Relaxed surfaces of Y2Sc2Te2Se3S2 (P-1)

Miller indices refer to the conventional cell with roughly a = 4.0 Å, b = 5.5 Å, c = 13.1 Å, alpha = 91.5°, beta = 92.5°, gamma = 89.3°. A slab's termination, or an adsorbate's site, needn't be the most stable one. Unless it was free, the lattice is the bulk crystal's, which may come from another functional.

A (01-1) slab (6 S, 6 Sc, 9 Se, 6 Te and 6 Y atoms), relaxed in r2SCAN:
33
Lattice="3.994 0 0 0.4732 14.0515 0 0 0 29.0334" pbc="T T F"
Se 0.41 8.226 7.764
Te 4.143 12.404 7.894
S 2.296 1.864 8.191
Y 2.398 9.88 8.661
Sc 0.313 3.182 8.995
Se 2.35 5.09 9.347
Sc 0.381 6.858 10.05
Y 2.334 0.162 10.293
Te 0.804 11.763 10.542
S 2.385 8.324 10.828
Se 0.323 1.921 11.242
Se 0.356 6.028 12.77
Te 4.181 10.312 13.234
S 2.795 13.735 13.176
Y 2.329 7.816 13.572
Sc 0.35 1.172 13.88
Se 2.373 2.97 14.517
Sc 0.402 4.769 15.154
Y 2.889 12.176 15.462
Te 1.038 9.68 15.799
S 2.424 6.258 15.858
Se 0.868 13.965 16.263
Se 0.429 4.02 17.792
S 2.833 11.669 18.205
Te 0.421 8.229 18.492
Y 2.412 5.779 18.741
Sc 0.844 13.135 18.984
Se 2.395 0.851 19.687
Sc 0.439 2.759 20.038
Y 2.82 10.112 20.373
S 2.45 4.077 20.842
Te 1.076 7.589 21.14
Se 0.814 11.767 21.269

A (011) slab (6 S, 6 Sc, 9 Se, 6 Te and 6 Y atoms), relaxed in r2SCAN:
33
Lattice="3.994 0 0 0.6123 14.3109 0 0 0 28.5972" pbc="T T F"
Se 0.273 6.129 7.709
Te 3.457 1.695 7.832
S 2.414 12.577 7.963
Y 2.261 4.529 8.683
Sc 4.419 11.297 8.804
Se 2.36 9.355 9.183
Sc 0.335 7.617 9.941
Y 1.876 0.072 10.015
Te 0.224 2.7 10.346
S 2.312 6.149 10.796
Se 4.462 12.64 11
Se 0.477 8.573 12.6
S 1.85 0.572 12.887
Te 3.646 3.746 13.235
Y 2.513 6.805 13.456
Sc 4.448 13.428 13.626
Se 2.442 11.651 14.299
Sc 0.436 9.875 14.971
Y 1.759 2.187 15.141
Te 0.626 5.245 15.362
S 2.422 8.42 15.711
Se 3.795 0.419 15.997
Se 4.417 10.663 17.597
S 1.96 2.843 17.801
Te 4.048 6.292 18.251
Y 2.396 8.919 18.582
Sc 3.937 1.375 18.656
Se 2.525 13.948 19.414
Sc 4.459 12.006 19.793
Y 2.011 4.463 19.915
S 2.47 10.726 20.635
Te 0.815 7.297 20.765
Se 3.999 2.863 20.888

A (01-2) slab (6 S, 6 Sc, 9 Se, 6 Te and 6 Y atoms), relaxed in r2SCAN with the first 13 atoms held:
33
Lattice="3.994 0 0 0.4037 16.8748 0 0 0 28.2982" pbc="T T F"
S 2.224 3.959 11.914
S 2.174 12.916 12.121
Sc 0.238 5.227 12.937
Te 0.802 16.168 13.157
Se 4.159 10.136 13.413
Y 2.331 1.743 13.628
Se 2.234 6.694 14.149
Y 2.136 11.646 14.67
Se 0.308 3.253 14.886
Te 4.069 14.096 15.141
Sc 0.235 8.162 15.361
S 2.293 0.473 16.178
S 2.244 9.43 16.384
S 2.195 7.286 7.789
Te 0.161 2.95 8.533
Sc 4.192 8.449 8.868
Se 4.266 13.807 9.261
Y 2.185 5.199 9.502
Se 2.195 10.227 9.711
Te 3.949 0.976 10.621
Y 2.265 15.121 10.609
Se 0.195 6.768 10.792
Sc 4.186 11.737 10.973
Sc 0.281 1.652 17.325
Se 0.278 6.621 17.507
Te 0.518 12.413 17.677
Y 2.606 15.142 17.689
Se 2.272 3.162 18.587
Y 2.282 8.19 18.796
Se 0.605 16.457 19.037
Sc 0.275 4.94 19.431
Te 0.312 10.439 19.765
S 2.272 6.103 20.509

A (012) slab (6 S, 6 Sc, 9 Se, 6 Te and 6 Y atoms), relaxed in r2SCAN with the first 13 atoms held:
33
Lattice="3.994 0 0 0.6818 17.3053 0 0 0 29.5531" pbc="T T F"
S 1.84 3.043 12.459
S 2.432 11.404 12.936
Sc 3.826 1.819 13.535
Te 0.537 8.227 13.588
Y 1.802 5.34 14.142
Se 4.51 14.213 14.136
Se 1.83 0.377 14.777
Se 3.825 3.845 15.417
Y 2.539 12.718 15.411
Te 3.804 9.831 15.965
Sc 4.51 16.239 16.018
S 1.91 6.655 16.617
S 2.502 15.015 17.094
S 2.476 16.96 8.431
Te 3.765 4.159 9.277
Sc 4.473 15.831 9.539
Se 0.494 10.53 10.009
Y 1.792 1.814 10.083
Se 2.462 14.077 10.469
Se 3.796 0.261 11.4
Y 2.508 9.247 11.379
Te 3.711 6.089 11.486
Sc 4.454 12.596 11.746
Sc 3.882 5.463 17.808
Te 0.63 11.969 18.067
Se 3.858 0.492 18.153
Y 1.833 8.812 18.174
Se 1.879 3.981 19.084
Se 3.848 7.529 19.545
Y 2.55 16.245 19.47
Sc 3.862 2.227 20.014
Te 0.577 13.9 20.277
S 1.866 1.098 21.122
